Relaxed surfaces of MgSb2 (I4122)

Miller indices refer to the conventional cell with roughly a = 8.6 Å, c = 5.0 Å. A slab's termination, or an adsorbate's site, needn't be the most stable one. Unless it was free, the lattice is the bulk crystal's, which may come from another functional.

A (110) slab (12 Mg and 24 Sb atoms), relaxed in r2SCAN+rVV10 with the first 22 atoms held:
36
Lattice="6.5686 0 0 2.7783 9.2315 0 0 0 32.5491" pbc="T T F"
Sb 7.043 2.218 11.48
Sb 4.199 2.398 11.48
Sb 5.148 6.833 11.48
Sb 2.303 7.014 11.48
Mg 0 0 13.236
Mg 4.673 4.616 13.236
Sb 4.672 1.244 14.993
Sb 6.57 3.372 14.993
Sb 2.777 5.86 14.993
Sb 4.675 7.987 14.993
Mg 2.337 2.308 16.275
Mg 7.01 6.924 16.275
Sb 5.146 0.09 17.556
Sb 6.096 4.526 17.556
Sb 3.251 4.706 17.556
Sb 4.201 9.141 17.556
Mg 5.621 2.308 19.313
Mg 3.726 6.924 19.313
Sb 0.949 1.064 21.069
Sb 3.725 3.552 21.069
Sb 5.622 5.679 21.069
Sb 8.398 8.168 21.069
Mg 5.225 1.717 8.557
Sb 5.586 5.838 8.842
Sb 8.594 8.087 8.821
Sb 1.228 0.944 8.949
Sb 3.62 3.842 8.964
Mg 7.752 4.678 10.22
Mg 6.273 9.089 10.361
Mg 7.944 4.622 22.158
Mg 5.957 9.216 22.318
Sb 2.511 6.757 23.608
Sb 7.169 2.386 23.67
Sb 4.202 2.546 23.715
Sb 5.325 6.775 23.684
Mg 5.716 0.111 23.976

A (310) slab (20 Mg and 40 Sb atoms), relaxed in r2SCAN+rVV10 with the first 22 atoms held:
60
Lattice="4.9897 0 0 0 27.1744 0 0 0 27.9072" pbc="T T F"
Sb 3.119 3.078 11.809
Sb 0.624 16.665 11.809
Sb 4.366 10.084 12.234
Sb 1.871 23.671 12.234
Mg 1.247 12.228 12.595
Mg 3.742 25.816 12.595
Sb 1.871 0.786 12.956
Sb 4.366 14.373 12.956
Sb 0.624 7.792 13.38
Sb 3.119 21.379 13.38
Mg 0 2.717 13.954
Mg 2.495 16.305 13.954
Sb 3.119 11.23 14.527
Sb 0.624 24.818 14.527
Sb 1.871 4.649 14.952
Sb 4.366 18.237 14.952
Mg 3.742 6.794 15.312
Mg 1.247 20.381 15.312
Sb 1.871 8.938 15.673
Sb 4.366 22.525 15.673
Sb 3.119 2.357 16.098
Sb 0.624 15.944 16.098
Sb 0.589 7.332 7.843
Sb 2.987 23.881 7.771
Sb 2.637 5.279 7.908
Sb 0.305 19.401 7.874
Sb 1.606 9.804 8.848
Sb 3.853 21.511 9.222
Mg 2.992 26.345 9.22
Mg 4.123 10.985 9.31
Mg 0.592 23.937 9.344
Sb 4.183 1.899 9.397
Sb 1.788 15.492 9.455
Mg 3.889 17.426 9.608
Mg 1.068 4.103 9.912
Sb 4.157 6.26 10.115
Sb 1.905 19.569 10.165
Sb 0.575 26.901 10.638
Sb 3.023 13.28 10.668
Mg 2.373 8.29 11.069
Mg 0.337 21.311 11.691
Mg 0.337 11.299 16.217
Mg 2.373 24.319 16.839
Sb 3.023 19.329 17.239
Sb 0.575 5.708 17.27
Sb 1.905 13.04 17.742
Sb 4.157 26.349 17.793
Mg 1.068 1.332 17.995
Mg 3.889 15.183 18.299
Sb 4.183 3.536 18.511
Sb 1.788 17.117 18.453
Mg 0.592 8.673 18.563
Mg 4.123 21.624 18.598
Mg 2.992 6.265 18.687
Sb 3.853 11.099 18.685
Sb 1.606 22.805 19.06
Sb 2.637 0.156 19.999
Sb 0.305 13.208 20.034
Sb 2.987 8.728 20.136
Sb 0.589 25.277 20.065

A (110) slab (12 Mg and 24 Sb atoms), relaxed in r2SCAN+rVV10 with the first 18 atoms held:
36
Lattice="6.5686 0 0 2.7783 9.2315 0 0 0 30.7926" pbc="T T F"
Sb 7.043 2.218 11.48
Sb 4.199 2.398 11.48
Sb 5.148 6.833 11.48
Sb 2.303 7.014 11.48
Mg 0 0 13.236
Mg 4.673 4.616 13.236
Sb 4.672 1.244 14.993
Sb 6.57 3.372 14.993
Sb 2.777 5.86 14.993
Sb 4.675 7.987 14.993
Mg 2.337 2.308 16.275
Mg 7.01 6.924 16.275
Sb 5.146 0.09 17.556
Sb 6.096 4.526 17.556
Sb 3.251 4.706 17.556
Sb 4.201 9.141 17.556
Mg 5.621 2.308 19.313
Mg 3.726 6.924 19.313
Mg 5.938 3.127 8.672
Mg 3.409 6.105 8.672
Sb 3.221 3.279 8.806
Sb 6.126 5.953 8.806
Sb 1.078 0.988 8.857
Sb 8.269 8.244 8.857
Mg 3.284 0 10.356
Mg 1.389 4.616 10.605
Sb 0.966 1.094 21.004
Sb 3.716 3.516 21.014
Sb 5.631 5.716 21.014
Sb 8.381 8.137 21.004
Mg 1.389 4.616 22.336
Mg 3.284 0 22.352
Sb 7.019 2.176 23.584
Sb 4.245 2.441 23.592
Sb 5.102 6.791 23.592
Sb 2.328 7.056 23.584

A (211) slab (10 Mg and 20 Sb atoms), relaxed in r2SCAN+rVV10 with the first 9 atoms held:
30
Lattice="6.5686 0 0 -2.8427 9.2119 0 0 0 28.1636" pbc="T T F"
Sb 0.001 5.384 11.608
Mg 2.337 3.739 11.87
Sb 2.777 7.254 13.249
Mg 5.621 1.735 14.153
Sb -0.473 4.56 14.296
Sb 3.251 4.696 14.415
Sb -1.894 8.853 14.653
Mg 0.442 7.208 14.914
Sb 3.725 1.511 16.294
Sb 6.449 0.267 7.087
Sb 4.083 6.908 8.093
Sb 1.819 1.774 8.446
Sb 0.262 6.903 8.569
Mg 0.422 4.143 8.726
Mg 4.25 0.295 8.842
Sb 4.603 3.807 10.183
Mg -1.905 7.476 10.986
Sb 1.367 1.099 11.21
Sb 5.062 1.268 11.405
Mg 3.621 5.154 17.255
Sb -2.331 7.972 17.382
Sb 1.277 8.142 17.475
Sb -0.946 3.086 17.72
Mg 1.461 1.504 18.017
Sb 1.905 4.959 19.531
Mg 2.682 8.863 19.866
Mg -0.813 5.093 20.234
Sb 5.057 2.324 20.472
Sb 2.228 2.347 20.608
Sb 3.608 6.581 21.103

A (100) slab (16 Mg and 32 Sb atoms), relaxed in r2SCAN+rVV10 with the first 24 atoms held:
48
Lattice="8.5933 0 0 0 9.9793 0 0 0 29.6941" pbc="T T F"
Sb 2.148 3.119 11.457
Sb 2.148 8.108 11.457
Mg 4.297 0 11.793
Mg 0 1.247 11.793
Mg 4.297 4.99 11.793
Mg 0 6.237 11.793
Sb 6.445 3.119 12.128
Sb 6.445 8.108 12.128
Sb 4.633 1.871 13.941
Sb 8.257 4.366 13.941
Sb 4.633 6.861 13.941
Sb 8.257 9.356 13.941
Sb 6.445 0.624 15.753
Sb 6.445 5.613 15.753
Mg 0 2.495 16.089
Mg 4.297 3.742 16.089
Mg 0 7.485 16.089
Mg 4.297 8.732 16.089
Sb 2.148 0.624 16.425
Sb 2.148 5.613 16.425
Sb 3.961 1.871 18.237
Sb 0.336 4.366 18.237
Sb 3.961 6.861 18.237
Sb 0.336 9.356 18.237
Sb 7.004 4.697 7.034
Sb 6.988 9.689 6.987
Mg 8.213 2.205 7.51
Mg 8.221 7.218 7.52
Sb 2.088 0.687 7.726
Sb 2.098 5.686 7.721
Mg 4.526 4.204 8.135
Mg 4.526 9.189 8.111
Sb 0.264 4.452 9.524
Sb 0.251 9.422 9.524
Sb 3.901 1.864 9.597
Sb 3.908 6.86 9.599
Mg 8.458 6.583 19.921
Sb 2.142 3.111 20.052
Sb 2.206 8.164 20.09
Sb 6.459 3.068 20.199
Mg 4.482 9.953 20.286
Mg 4.267 4.989 20.409
Mg 0.057 1.185 20.477
Sb 6.413 8.048 21.189
Sb 5.659 1.715 22.662
Sb 7.032 4.261 22.749
Sb 4.947 6.239 22.839
Sb 7.859 9.859 22.861

A (110) slab (24 Mg and 48 Sb atoms), relaxed in r2SCAN+rVV10:
72
Lattice="9.9793 0 0 4.9897 12.1528 0 0 0 32.5491" pbc="T T F"
Mg 6.871 0.637 8.68
Mg 8.088 11.532 8.685
Sb 9.523 1.344 8.8
Sb 4.314 1.91 8.776
Sb 6.713 7.264 8.848
Sb 10.646 10.258 8.775
Sb 5.437 10.817 8.802
Sb 3.346 4.609 8.862
Sb 8.255 4.894 8.853
Sb 11.607 7.558 8.873
Mg 11.243 3.223 10.215
Mg 3.717 8.941 10.219
Mg 6.395 3.429 10.361
Mg 8.567 8.735 10.358
Sb 3.124 1.314 11.378
Sb 8.145 1.319 11.354
Sb 6.817 10.841 11.357
Sb 11.834 10.849 11.377
Sb 9.296 4.815 11.497
Sb 5.666 7.343 11.489
Sb 4.291 4.799 11.562
Sb 10.662 7.363 11.573
Mg 4.982 0.003 13.122
Mg 9.976 0.005 13.15
Mg 7.48 6.083 13.29
Mg 12.466 6.075 13.32
Sb 1.88 1.288 14.884
Sb 6.85 1.286 14.884
Sb 8.11 10.875 14.89
Sb 13.077 10.874 14.879
Sb 5.61 4.804 15.048
Sb 4.368 7.359 15.046
Sb 10.586 4.802 15.061
Sb 9.349 7.356 15.061
Mg 8.671 3.043 16.25
Mg 6.275 9.124 16.24
Mg 3.704 3.043 16.25
Mg 11.264 9.114 16.255
Sb 0.608 1.283 17.438
Sb 5.612 1.28 17.449
Sb 14.34 10.881 17.437
Sb 9.359 10.878 17.452
Sb 6.848 4.798 17.614
Sb 11.858 4.797 17.615
Sb 3.119 7.364 17.608
Sb 8.086 7.364 17.619
Mg 2.49 0.012 19.178
Mg 7.483 0.001 19.208
Mg 9.973 6.078 19.347
Mg 4.98 6.082 19.375
Sb 4.293 1.291 20.935
Sb 5.674 10.879 20.927
Sb 9.297 1.273 21.001
Sb 10.655 10.899 21.009
Sb 3.121 4.776 21.122
Sb 8.139 4.769 21.144
Sb 6.842 7.393 21.117
Sb 11.801 7.4 21.14
Mg 6.389 2.663 22.144
Mg 13.55 9.512 22.132
Mg 1.26 2.869 22.286
Mg 8.702 9.304 22.277
Sb 8.254 1.197 23.646
Sb 3.348 1.485 23.633
Sb 6.619 10.689 23.628
Sb 4.309 4.186 23.726
Sb 9.518 4.748 23.698
Sb 10.421 7.427 23.695
Sb 5.65 7.991 23.717
Sb 11.7 10.98 23.65
Mg 6.866 5.458 23.818
Mg 3.093 6.717 23.812
